Relaxed structures: P-6m2 WC(10-10) on Fm-3m Cs2ZrCl6(100)

13 cells of WC(10-10) on 2 of Cs2ZrCl6(100), with [1-21-2] along [001]; the film is strained by +1.0% and −1.5% in the plane and +0.1% along its normal. The learned potential PET-MAD placed the film on the substrate, for up to three pairs of terminations. DFT then relaxed up to 6 Å on each side of the interface, with the rest of the substrate held and the rest of the film rigid, and the same atoms of each slab alone.

The interface (65 C, 48 Cl, 16 Cs, 65 W and 8 Zr atoms), relaxed in r2SCAN+rVV10:
202
Lattice="7.2954 7.2954 0 -7.2954 7.2954 0 0 0 48" pbc="T T F"
Cl 3.64 3.64 6.833
Cl 3.64 10.936 6.833
Cs -3.661 7.294 7.073
Cs 3.635 7.294 7.073
Zr -3.645 3.646 9.328
Cl -1.909 5.397 9.344
Cl 5.387 5.397 9.344
Cl -1.909 9.186 9.346
Cl 5.386 9.186 9.346
Zr -3.645 10.941 9.328
Cl 1.902 5.39 9.352
Cl -5.385 9.187 9.358
Cl 1.91 9.187 9.358
Cl 1.902 12.685 9.352
Cl -3.642 3.646 11.804
Cl -3.642 10.942 11.804
Cs 0.006 3.647 11.931
Cs 0.006 10.942 11.931
Cs -3.646 7.293 11.986
Cs 3.65 7.293 11.986
Cl -0.002 7.291 12.09
Cl -0.002 14.587 12.09
Zr 0 0 14.565
Cl -1.75 1.75 14.565
Cl 1.75 1.75 14.565
Cl -5.546 5.546 14.565
Cl -1.75 5.546 14.565
Cl 1.75 5.546 14.565
Cl 5.546 5.546 14.565
Zr 0 7.295 14.565
Cl -1.75 9.045 14.565
Cl 1.75 9.045 14.565
Cl 0 0 17.04
Cl 0 7.295 17.04
Cs 0 3.648 17.144
Cs -3.648 7.295 17.144
Cs 3.648 7.295 17.144
Cs 0 10.943 17.144
Cl -3.648 3.648 17.249
Cl 3.648 3.648 17.249
Cl -1.898 1.898 19.724
Cl 1.898 1.898 19.724
Zr -3.648 3.648 19.724
Zr 3.648 3.648 19.724
Cl -5.398 5.397 19.724
Cl -1.898 5.397 19.724
Cl 1.898 5.397 19.724
Cl 5.397 5.397 19.724
Cl -1.898 9.193 19.724
Cl 1.898 9.193 19.724
Cl -3.649 3.648 22.201
Cl 3.647 3.647 22.2
Cs 0.003 3.647 22.305
Cs -0.002 10.945 22.305
Cs -3.649 7.289 22.359
Cs 3.649 7.302 22.355
Cl -7.293 7.295 22.468
Cl 0.001 7.297 22.456
Cl -1.737 1.763 24.923
Cl -1.734 5.536 24.919
Cl 1.757 5.554 24.908
Cl 5.537 5.555 24.912
Zr 0.002 7.294 24.931
Zr 7.289 7.297 24.943
Cl -5.542 9.032 24.929
Cl -1.755 9.033 24.912
Cl 1.736 9.054 24.922
Cl 1.732 12.836 24.941
Cs 0.047 3.652 27.171
Cs -0.048 10.941 27.167
Cl 0.005 7.291 27.439
Cl 7.261 7.296 27.454
C 1.873 2.475 30.486
C -0.932 3.035 30.487
C 2.434 5.277 30.502
C -0.37 5.834 30.512
C -3.176 6.402 30.517
C -5.98 6.961 30.529
C 5.801 7.524 30.53
C 2.998 8.084 30.518
C 0.192 8.653 30.514
C -2.612 9.208 30.504
C 3.558 10.891 30.493
C 0.754 11.452 30.492
C -2.05 12.011 30.485
W 0.194 1.355 31.111
W 3.559 3.596 31.111
W 0.755 4.156 31.12
W -2.053 4.716 31.114
W -4.859 5.275 31.114
W 4.12 6.397 31.11
W 1.315 6.961 31.108
W -1.493 7.525 31.109
W -4.298 8.089 31.111
W 4.682 9.212 31.113
W 1.876 9.77 31.115
W -0.933 10.331 31.12
W -0.371 13.132 31.113
C -1.211 1.63 32.826
C 2.157 3.876 32.826
C -0.652 4.439 32.829
C -3.456 5 32.827
C 5.522 6.121 32.826
C 2.715 6.683 32.824
C -0.089 7.243 32.823
C -2.894 7.804 32.825
C -5.7 8.365 32.825
C 3.279 9.486 32.827
C 0.473 10.047 32.83
C -2.335 10.61 32.826
C 1.033 12.858 32.827
W 0.471 2.753 33.654
W -2.334 3.314 33.655
W 3.84 4.999 33.654
W 1.034 5.56 33.655
W -1.772 6.121 33.656
W -4.578 6.683 33.656
W 7.206 7.243 33.656
W 4.399 7.804 33.656
W 1.594 8.365 33.655
W -1.212 8.926 33.655
W -4.018 9.488 33.654
W 2.156 11.172 33.655
W -0.649 11.733 33.654
C 1.874 2.474 35.333
C -0.932 3.035 35.333
C 2.435 5.28 35.333
C -0.37 5.841 35.333
C -3.176 6.403 35.333
C -5.982 6.964 35.333
C 5.803 7.525 35.333
C 2.997 8.086 35.333
C 0.191 8.647 35.333
C -2.615 9.209 35.333
C 3.558 10.892 35.333
C 0.752 11.453 35.333
C -2.054 12.014 35.333
W 0.192 1.349 36.176
W 3.559 3.594 36.176
W 0.753 4.155 36.176
W -2.053 4.716 36.176
W -4.859 5.277 36.176
W 4.12 6.4 36.176
W 1.314 6.961 36.176
W -1.492 7.522 36.176
W -4.298 8.083 36.176
W 4.681 9.206 36.176
W 1.875 9.767 36.176
W -0.93 10.328 36.176
W -0.369 13.134 36.176
C -1.213 1.628 37.847
C 2.154 3.873 37.847
C -0.652 4.434 37.847
C -3.458 4.995 37.847
C 5.521 6.118 37.847
C 2.715 6.679 37.847
C -0.091 7.24 37.847
C -2.897 7.801 37.847
C -5.702 8.362 37.847
C 3.277 9.485 37.847
C 0.471 10.046 37.847
C -2.335 10.607 37.847
C 1.032 12.852 37.847
W 0.472 2.751 38.706
W -2.333 3.312 38.706
W 3.84 4.996 38.706
W 1.034 5.557 38.706
W -1.772 6.118 38.706
W -4.578 6.679 38.706
W 7.207 7.24 38.706
W 4.401 7.801 38.706
W 1.595 8.363 38.706
W -1.211 8.924 38.706
W -4.017 9.485 38.706
W 2.156 11.169 38.706
W -0.65 11.73 38.706
C 1.873 2.467 40.409
C -0.933 3.028 40.409
C 2.434 5.273 40.409
C -0.372 5.834 40.409
C -3.178 6.395 40.409
C -5.984 6.956 40.409
C 5.801 7.518 40.409
C 2.995 8.079 40.409
C 0.189 8.64 40.409
C -2.617 9.201 40.409
C 3.556 10.885 40.409
C 0.75 11.446 40.409
C -2.056 12.007 40.409
W 0.19 1.344 41.146
W 3.557 3.589 41.146
W 0.751 4.151 41.146
W -2.055 4.712 41.146
W -4.861 5.273 41.146
W 4.118 6.395 41.146
W 1.312 6.956 41.146
W -1.494 7.518 41.146
W -4.3 8.079 41.146
W 4.679 9.201 41.146
W 1.873 9.762 41.146
W -0.932 10.323 41.146
W -0.371 13.129 41.146

The strained slab of P-6m2 WC(10-10) alone (65 C and 65 W atoms), relaxed in r2SCAN+rVV10:
130
Lattice="7.2954 7.2954 0 -7.2954 7.2954 0 0 0 24" pbc="T T F"
C 1.871 2.474 6.682
C -0.935 3.035 6.682
C 2.432 5.28 6.682
C -0.374 5.841 6.683
C -3.18 6.402 6.682
C -5.986 6.963 6.682
C 5.799 7.524 6.682
C 2.993 8.086 6.682
C 0.187 8.647 6.682
C -2.618 9.208 6.682
C 3.555 10.892 6.682
C 0.749 11.453 6.682
C -2.057 12.014 6.682
W 0.187 1.351 7.289
W 3.554 3.596 7.289
W 0.748 4.157 7.289
W -2.057 4.718 7.289
W -4.863 5.28 7.289
W 4.116 6.402 7.289
W 1.31 6.963 7.289
W -1.496 7.524 7.289
W -4.302 8.086 7.289
W 4.677 9.208 7.289
W 1.871 9.769 7.289
W -0.935 10.33 7.289
W -0.374 13.136 7.289
C -1.216 1.632 9.002
C 2.151 3.877 9.002
C -0.654 4.438 9.002
C -3.46 4.999 9.002
C 5.519 6.121 9.002
C 2.713 6.682 9.002
C -0.093 7.244 9.002
C -2.899 7.805 9.002
C -5.705 8.366 9.002
C 3.274 9.488 9.002
C 0.468 10.049 9.002
C -2.338 10.611 9.002
C 1.029 12.855 9.002
W 0.468 2.754 9.831
W -2.338 3.315 9.831
W 3.835 4.999 9.831
W 1.029 5.56 9.831
W -1.777 6.121 9.831
W -4.583 6.683 9.831
W 7.202 7.244 9.831
W 4.396 7.805 9.831
W 1.59 8.366 9.831
W -1.216 8.927 9.831
W -4.021 9.489 9.831
W 2.152 11.172 9.831
W -0.654 11.733 9.831
C 1.871 2.475 11.508
C -0.935 3.036 11.508
C 2.432 5.281 11.508
C -0.374 5.842 11.508
C -3.18 6.403 11.508
C -5.986 6.964 11.508
C 5.799 7.526 11.508
C 2.993 8.087 11.508
C 0.187 8.648 11.508
C -2.619 9.209 11.508
C 3.554 10.893 11.508
C 0.748 11.454 11.508
C -2.058 12.015 11.508
W 0.188 1.349 12.352
W 3.555 3.594 12.352
W 0.749 4.155 12.352
W -2.057 4.717 12.352
W -4.862 5.278 12.352
W 4.116 6.4 12.352
W 1.31 6.961 12.352
W -1.495 7.523 12.352
W -4.301 8.084 12.352
W 4.678 9.206 12.352
W 1.872 9.767 12.352
W -0.934 10.328 12.352
W -0.373 13.134 12.352
C -1.217 1.629 14.023
C 2.15 3.873 14.023
C -0.656 4.435 14.023
C -3.461 4.996 14.023
C 5.517 6.118 14.023
C 2.712 6.679 14.023
C -0.094 7.241 14.023
C -2.9 7.802 14.023
C -5.706 8.363 14.023
C 3.273 9.485 14.023
C 0.467 10.047 14.023
C -2.339 10.608 14.023
C 1.028 12.852 14.023
W 0.469 2.751 14.881
W -2.337 3.313 14.881
W 3.836 4.996 14.881
W 1.03 5.557 14.881
W -1.776 6.118 14.881
W -4.582 6.68 14.881
W 7.203 7.241 14.881
W 4.397 7.802 14.881
W 1.591 8.363 14.881
W -1.215 8.924 14.881
W -4.021 9.486 14.881
W 2.152 11.169 14.881
W -0.654 11.73 14.881
C 1.869 2.467 16.584
C -0.937 3.029 16.584
C 2.43 5.273 16.584
C -0.376 5.835 16.584
C -3.182 6.396 16.584
C -5.988 6.957 16.584
C 5.797 7.518 16.584
C 2.991 8.079 16.584
C 0.185 8.64 16.584
C -2.621 9.202 16.584
C 3.553 10.885 16.584
C 0.747 11.446 16.584
C -2.059 12.008 16.584
W 0.186 1.345 17.321
W 3.553 3.59 17.321
W 0.747 4.151 17.321
W -2.059 4.712 17.321
W -4.864 5.273 17.321
W 4.114 6.396 17.321
W 1.308 6.957 17.321
W -1.497 7.518 17.321
W -4.303 8.079 17.321
W 4.676 9.202 17.321
W 1.87 9.763 17.321
W -0.936 10.324 17.321
W -0.375 13.13 17.321
